Relaxed structures from a DFT study of CF2 adsorbed on bare β-Ga2O3(010)

They can include metastable forms and reference structures, such as a clean host or a free molecule. Learned potentials proposed many of the starting structures, and made any amorphous part.

A slab (CF2Ga48O72), relaxed in r2SCAN+rVV10 with the first 40 atoms held:
123
Lattice="11.595 0 0 -2.9132 11.8541 0 0 0 25" pbc="T T F"
O 1.456 0.069 5.014
O 7.253 0.069 5.014
O 1.499 3.641 5.036
O 7.296 3.641 5.036
O 4.134 3.983 5
O 9.931 3.983 5
O -1.263 7.878 5.001
O 4.535 7.878 5.001
O 1.372 8.219 5.035
O 7.17 8.219 5.035
O 1.415 11.791 5.014
O 7.213 11.791 5.014
Ga 1.415 1.8 5.404
Ga 7.213 1.8 5.404
Ga -0.049 4.481 5.366
Ga 5.748 4.481 5.366
Ga 2.92 7.38 5.366
Ga 8.718 7.38 5.366
Ga 1.456 10.06 5.404
Ga 7.253 10.06 5.404
Ga 4.34 0.983 6.488
Ga 10.137 0.983 6.488
Ga 3.006 4.064 6.47
Ga 8.803 4.064 6.47
Ga -0.135 7.796 6.471
Ga 5.663 7.796 6.471
Ga -1.469 10.877 6.488
Ga 4.329 10.877 6.488
O 0.099 5.854 6.574
O 5.896 5.854 6.574
O 2.772 6.006 6.574
O 8.57 6.006 6.574
O 0.068 2.008 6.723
O 5.866 2.008 6.723
O 2.818 2.07 6.684
O 8.616 2.07 6.684
O 0.053 9.79 6.684
O 5.85 9.79 6.684
O 2.803 9.852 6.723
O 8.6 9.852 6.723
O -1.326 7.77 8.05
O 1.496 0.006 8.084
O 4.295 0.022 8.1
O 7.287 0.002 8.085
O 10.085 0.007 8.091
O 1.569 3.885 8.148
O 7.364 3.893 8.129
O 4.171 4.076 8.099
O 9.982 4.089 8.065
O 4.485 7.788 8.062
O 1.302 7.97 8.12
O 7.103 7.973 8.124
Ga 1.333 1.924 8.22
Ga 7.122 1.918 8.235
Ga 0.017 4.919 8.203
Ga 5.796 4.922 8.208
Ga 2.863 6.941 8.19
Ga 8.648 6.926 8.196
Ga 7.339 9.948 8.236
Ga 1.543 9.959 8.232
Ga -0.158 7.804 9.533
Ga 10.102 1.018 9.602
Ga 4.322 1.067 9.615
Ga 8.816 4.042 9.569
Ga 5.667 7.835 9.559
O 0.097 9.759 9.633
Ga -1.444 10.814 9.572
Ga 4.353 10.802 9.568
O 0.115 1.905 9.685
O 5.932 1.922 9.709
O 2.743 2.068 9.7
O 8.56 2.075 9.675
Ga 3.023 4.045 9.651
O 0.08 5.914 9.733
O 5.835 5.932 9.73
O 8.625 5.943 9.724
O 2.829 5.951 9.712
O 5.924 9.799 9.657
O 2.751 9.927 9.715
O 8.532 9.975 9.716
O 10.1 3.938 11.08
O -1.381 7.92 11.061
O 4.402 7.995 11.071
O 1.266 11.841 11.073
O 4.488 11.786 11.13
O 10.056 0.104 11.229
Ga 1.318 1.845 11.192
O 7.325 3.869 11.158
O 4.236 3.976 11.174
O 7.159 8.04 11.164
O 1.407 8.057 11.192
Ga 1.489 9.983 11.23
O -1.377 11.776 11.153
Ga 7.121 1.892 11.269
O 1.606 3.824 11.251
Ga 0.062 4.925 11.349
Ga 5.79 4.954 11.348
Ga 2.907 6.924 11.295
Ga 8.672 6.92 11.33
Ga 7.381 10.018 11.307
Ga 10.258 1.488 12.443
Ga 8.76 4.14 12.422
Ga -0.056 7.742 12.397
Ga 5.721 7.772 12.411
Ga -1.5 10.52 12.474
Ga 4.288 10.586 12.484
Ga 3.01 4.218 12.645
Ga 4.754 0.626 12.71
O 0.324 1.894 12.74
O 0.028 9.602 12.737
O 6.104 1.746 12.759
O 8.733 2.325 12.822
O 8.679 5.873 12.795
O 0.003 6.014 12.79
O 2.869 5.994 12.804
O 5.802 6.043 12.792
O 5.737 9.608 12.818
O 8.479 9.969 12.799
O 2.544 10.588 12.881
O 3.132 1.445 13.152
C 3.126 2.607 13.877
F 4.27 2.673 14.641
F 2.11 2.563 14.781

A slab (CF2Ga48O72), relaxed in r2SCAN+rVV10 with the first 40 atoms held:
123
Lattice="11.595 0 0 -2.9132 11.8541 0 0 0 25" pbc="T T F"
O 1.456 0.069 5.014
O 7.253 0.069 5.014
O 1.499 3.641 5.036
O 7.296 3.641 5.036
O 4.134 3.983 5
O 9.931 3.983 5
O -1.263 7.878 5.001
O 4.535 7.878 5.001
O 1.372 8.219 5.035
O 7.17 8.219 5.035
O 1.415 11.791 5.014
O 7.213 11.791 5.014
Ga 1.415 1.8 5.404
Ga 7.213 1.8 5.404
Ga -0.049 4.481 5.366
Ga 5.748 4.481 5.366
Ga 2.92 7.38 5.366
Ga 8.718 7.38 5.366
Ga 1.456 10.06 5.404
Ga 7.253 10.06 5.404
Ga 4.34 0.983 6.488
Ga 10.137 0.983 6.488
Ga 3.006 4.064 6.47
Ga 8.803 4.064 6.47
Ga -0.135 7.796 6.471
Ga 5.663 7.796 6.471
Ga -1.469 10.877 6.488
Ga 4.329 10.877 6.488
O 0.099 5.854 6.574
O 5.896 5.854 6.574
O 2.772 6.006 6.574
O 8.57 6.006 6.574
O 0.068 2.008 6.723
O 5.866 2.008 6.723
O 2.818 2.07 6.684
O 8.616 2.07 6.684
O 0.053 9.79 6.684
O 5.85 9.79 6.684
O 2.803 9.852 6.723
O 8.6 9.852 6.723
O 4.462 7.772 8.046
O 4.286 0.009 8.108
O 1.568 3.91 8.094
O 4.193 4.123 8.054
O 9.961 4.119 8.052
O -1.341 7.755 8.085
O 1.266 7.969 8.108
O 4.375 11.848 8.1
O 7.209 11.828 8.08
O -1.412 11.851 8.085
Ga 1.331 1.909 8.226
O 7.308 3.888 8.209
Ga 0.006 4.921 8.184
Ga 5.795 4.991 8.231
Ga 8.643 6.888 8.235
Ga 2.828 6.958 8.174
O 7.108 7.956 8.157
Ga 1.528 9.953 8.166
Ga 7.104 1.896 8.309
Ga 7.35 9.93 8.264
Ga 8.812 3.962 9.547
Ga 2.993 4.068 9.521
Ga 5.596 7.902 9.545
Ga 10.114 1.003 9.577
O 8.599 2.047 9.573
O 2.764 2.107 9.597
Ga -0.188 7.79 9.584
O 0.095 9.745 9.645
O 5.879 9.764 9.59
O 2.781 9.885 9.623
Ga -1.4 10.876 9.627
Ga 4.373 10.851 9.618
Ga 4.265 1.018 9.661
O 0.085 1.954 9.678
O -0.003 5.902 9.719
O 2.844 6.003 9.715
O 8.633 9.91 9.706
O 5.952 1.71 9.841
O 8.605 5.904 9.793
O 5.836 6.027 9.767
O 1.458 3.893 11.046
O 4.235 3.995 10.991
Ga 1.519 9.958 10.998
O 1.505 0.077 11.089
O 9.997 3.815 11.107
O 1.357 8.008 11.149
O 1.226 11.777 11.146
O 7.063 11.796 11.149
Ga 1.29 1.96 11.224
O -1.313 7.87 11.225
O 4.404 8.138 11.245
O 7.124 3.675 11.286
Ga -0.092 4.887 11.291
Ga 5.764 4.949 11.328
Ga 2.927 6.929 11.328
Ga 8.716 6.863 11.426
Ga 7.913 10.037 11.436
O 4.293 11.529 11.359
O 7.332 8.173 11.454
Ga 6.713 1.694 11.63
Ga 2.925 4.109 12.34
Ga 8.611 3.973 12.398
Ga 4.277 10.024 12.401
Ga 10.067 1.236 12.451
Ga 0.032 7.553 12.503
O 2.7 2.326 12.611
Ga 5.859 7.737 12.597
O 2.892 5.84 12.749
Ga 3.835 0.84 12.844
O 0.18 1.532 12.814
O 8.519 2.105 12.774
O 8.661 5.707 12.811
O 0.01 5.818 12.816
O 5.807 5.989 12.784
O 2.416 9.924 12.761
O 5.508 1.545 12.967
O 8.833 10.319 12.954
Ga -1.472 11.602 12.997
O 5.565 9.341 13.395
O 0.459 9.04 13.527
C 1.723 9.299 13.824
F 2.432 8.179 14.154
F 1.807 10.128 14.882

A slab (CF2Ga48O72), relaxed in r2SCAN+rVV10 with the first 40 atoms held:
123
Lattice="11.595 0 0 -2.9132 11.8541 0 0 0 25" pbc="T T F"
O 1.456 0.069 5.014
O 7.253 0.069 5.014
O 1.499 3.641 5.036
O 7.296 3.641 5.036
O 4.134 3.983 5
O 9.931 3.983 5
O -1.263 7.878 5.001
O 4.535 7.878 5.001
O 1.372 8.219 5.035
O 7.17 8.219 5.035
O 1.415 11.791 5.014
O 7.213 11.791 5.014
Ga 1.415 1.8 5.404
Ga 7.213 1.8 5.404
Ga -0.049 4.481 5.366
Ga 5.748 4.481 5.366
Ga 2.92 7.38 5.366
Ga 8.718 7.38 5.366
Ga 1.456 10.06 5.404
Ga 7.253 10.06 5.404
Ga 4.34 0.983 6.488
Ga 10.137 0.983 6.488
Ga 3.006 4.064 6.47
Ga 8.803 4.064 6.47
Ga -0.135 7.796 6.471
Ga 5.663 7.796 6.471
Ga -1.469 10.877 6.488
Ga 4.329 10.877 6.488
O 0.099 5.854 6.574
O 5.896 5.854 6.574
O 2.772 6.006 6.574
O 8.57 6.006 6.574
O 0.068 2.008 6.723
O 5.866 2.008 6.723
O 2.818 2.07 6.684
O 8.616 2.07 6.684
O 0.053 9.79 6.684
O 5.85 9.79 6.684
O 2.803 9.852 6.723
O 8.6 9.852 6.723
O -1.308 7.765 8.046
O 4.29 0.041 8.123
O 7.285 0.004 8.082
O 10.081 0.006 8.092
O 1.582 3.881 8.131
O 7.364 3.885 8.132
O 4.196 4.075 8.076
O 9.983 4.082 8.058
O 4.487 7.781 8.067
O 1.318 7.98 8.126
O 7.11 7.969 8.121
O -1.423 11.845 8.103
Ga 1.341 1.901 8.197
Ga 7.112 1.913 8.232
Ga 0.018 4.906 8.192
Ga 5.815 4.935 8.205
Ga 2.867 6.936 8.196
Ga 8.661 6.933 8.194
Ga 7.337 9.949 8.242
Ga 1.542 9.977 8.243
Ga -0.127 7.805 9.527
Ga 10.088 0.993 9.615
O 0.075 1.943 9.632
Ga 3.034 4.037 9.582
Ga 8.822 4.037 9.565
Ga 5.677 7.854 9.561
O 0.107 9.78 9.639
O 5.909 9.793 9.626
Ga -1.439 10.823 9.635
Ga 4.354 10.806 9.569
Ga 4.319 1.052 9.671
O 5.933 1.905 9.714
O 2.739 2.078 9.688
O 8.558 2.063 9.686
O 0.114 5.902 9.711
O 2.866 5.94 9.724
O 5.832 5.939 9.731
O 8.615 5.932 9.709
O 8.537 9.978 9.712
O 2.722 9.994 9.752
O -1.364 7.865 11.008
Ga 1.236 1.855 11.113
O 4.276 3.932 11.133
O 7.354 3.865 11.146
O 10.11 3.951 11.069
O 1.419 8.043 11.15
O 4.413 8.017 11.101
O 4.519 11.777 11.142
O 4.15 0.061 11.204
Ga 7.139 1.881 11.25
O 1.605 3.835 11.236
O 7.183 8.04 11.157
O -1.396 11.833 11.172
O 10.102 0.102 11.26
Ga 5.831 4.947 11.33
Ga 0.046 4.962 11.34
Ga 2.913 6.949 11.3
Ga 8.689 6.909 11.316
Ga 1.436 10.007 11.266
Ga 7.532 10.004 11.363
Ga 8.783 4.132 12.425
Ga -0.072 7.78 12.37
Ga 5.767 7.765 12.414
Ga 10.293 1.485 12.479
Ga 3.014 4.248 12.46
Ga 4.351 10.522 12.456
O 0.06 9.605 12.642
O 6.123 1.811 12.737
O 0.347 1.997 12.719
Ga -1.401 10.773 12.748
Ga 4.858 0.57 12.846
O 8.684 5.867 12.788
O 0.037 6.047 12.779
O 2.904 5.975 12.812
O 5.8 6.025 12.778
O 8.63 9.931 12.792
O 8.775 2.332 12.858
O 5.802 9.581 12.862
O 2.62 10.58 12.906
O 3.133 2.827 13.734
F 2.07 0.009 14.039
C 3.685 1.758 14.03
F 3.742 1.546 15.327
